Relaxed structures: Fm-3m PaN(100) on P63/mmc Zr(10-10)

4 cells of PaN(100) on 3 of Zr(10-10), with [001] along [0001]; the film is strained by +4.2% and −1.6% in the plane and −0.8% along its normal. The learned potential PET-MAD placed the film on the substrate, for up to three pairs of terminations. DFT then relaxed up to 6 Å on each side of the interface, with the rest of the substrate held and the rest of the film rigid, and the same atoms of each slab alone.

The interface (20 N, 20 Pa and 30 Zr atoms), relaxed in r2SCAN+rVV10:
70
Lattice="0 5.1401 0 -9.709 0 0 0 0 38.4" pbc="T T F"
Zr -6.489 3.857 7.25
Zr -3.252 3.857 7.25
Zr -0.016 3.857 7.25
Zr -8.104 1.286 8.136
Zr -4.868 1.286 8.136
Zr -1.632 1.286 8.136
Zr -8.098 3.86 9.936
Zr -4.862 3.86 9.936
Zr -1.626 3.86 9.936
Zr -6.48 1.29 10.845
Zr -3.243 1.29 10.845
Zr -0.007 1.29 10.845
Zr -6.473 3.855 12.702
Zr -3.236 3.855 12.702
Zr 0 3.855 12.702
Zr -8.091 1.285 13.636
Zr -4.854 1.285 13.636
Zr -1.618 1.285 13.636
Zr -1.618 3.83 15.445
Zr -8.039 3.85 15.526
Zr -4.907 3.851 15.526
Zr -9.704 1.31 16.339
Zr -3.243 1.31 16.339
Zr -6.473 1.106 16.712
Zr -9.655 3.992 18.074
Zr -3.287 3.992 18.074
Zr -6.472 3.486 19.123
Zr -1.617 2.146 19.227
Zr -8.441 0.982 19.314
Zr -4.503 0.982 19.314
Pa -1.617 0.453 21.417
N -1.617 2.948 21.441
Pa -8.906 3.294 21.436
Pa -4.037 3.294 21.436
N -6.472 3.461 21.442
N -8.887 0.703 21.515
N -4.057 0.703 21.515
Pa -6.471 0.806 21.491
Pa -8.906 0.665 23.891
N -6.472 0.667 23.882
Pa -4.037 0.665 23.891
N -1.617 0.69 23.869
N -8.9 3.224 23.89
N -4.044 3.223 23.89
Pa -1.617 3.214 23.869
Pa -6.472 3.256 23.879
N -8.899 0.661 26.338
Pa -6.472 0.661 26.338
N -4.045 0.661 26.338
Pa -1.618 0.661 26.338
Pa -8.899 3.231 26.338
N -6.472 3.231 26.338
Pa -4.045 3.231 26.338
N -1.618 3.231 26.338
Pa -8.901 0.658 28.771
Pa -4.046 0.658 28.771
Pa -6.473 3.228 28.771
Pa -1.619 3.228 28.771
N -6.48 0.665 28.867
N -1.626 0.665 28.867
N -8.907 3.236 28.867
N -4.053 3.236 28.867
Pa -6.479 0.66 31.139
Pa -1.624 0.66 31.139
Pa -8.906 3.23 31.139
Pa -4.051 3.23 31.139
N -8.927 0.669 31.199
N -4.073 0.669 31.199
N -6.5 3.239 31.199
N -1.645 3.239 31.199

The strained slab of Fm-3m PaN(100) alone (20 N and 20 Pa atoms), relaxed in r2SCAN+rVV10:
40
Lattice="0 5.1401 0 -9.709 0 0 0 0 23.04" pbc="T T F"
N -8.89 0.528 6.574
N -4.036 0.527 6.574
N -6.464 3.106 6.574
N -1.61 3.102 6.574
Pa -6.46 0.525 6.686
Pa -1.605 0.526 6.686
Pa -8.886 3.103 6.686
Pa -4.032 3.103 6.686
Pa -8.886 0.529 9.08
N -6.459 0.534 9.055
Pa -4.032 0.529 9.08
N -1.604 0.534 9.055
N -8.886 3.095 9.055
Pa -6.459 3.1 9.08
N -4.032 3.096 9.055
Pa -1.605 3.1 9.08
N -8.887 0.53 11.522
Pa -6.459 0.53 11.522
N -4.032 0.53 11.522
Pa -1.605 0.53 11.522
Pa -8.887 3.1 11.522
N -6.459 3.1 11.522
Pa -4.032 3.1 11.522
N -1.605 3.1 11.522
Pa -8.888 0.526 13.954
Pa -4.033 0.526 13.954
Pa -6.46 3.096 13.954
Pa -1.606 3.096 13.954
N -6.467 0.534 14.051
N -1.613 0.534 14.051
N -8.895 3.104 14.051
N -4.04 3.104 14.051
Pa -6.466 0.528 16.323
Pa -1.611 0.528 16.323
Pa -8.893 3.099 16.323
Pa -4.038 3.099 16.323
N -8.914 0.537 16.383
N -4.06 0.537 16.383
N -6.487 3.108 16.383
N -1.633 3.108 16.383
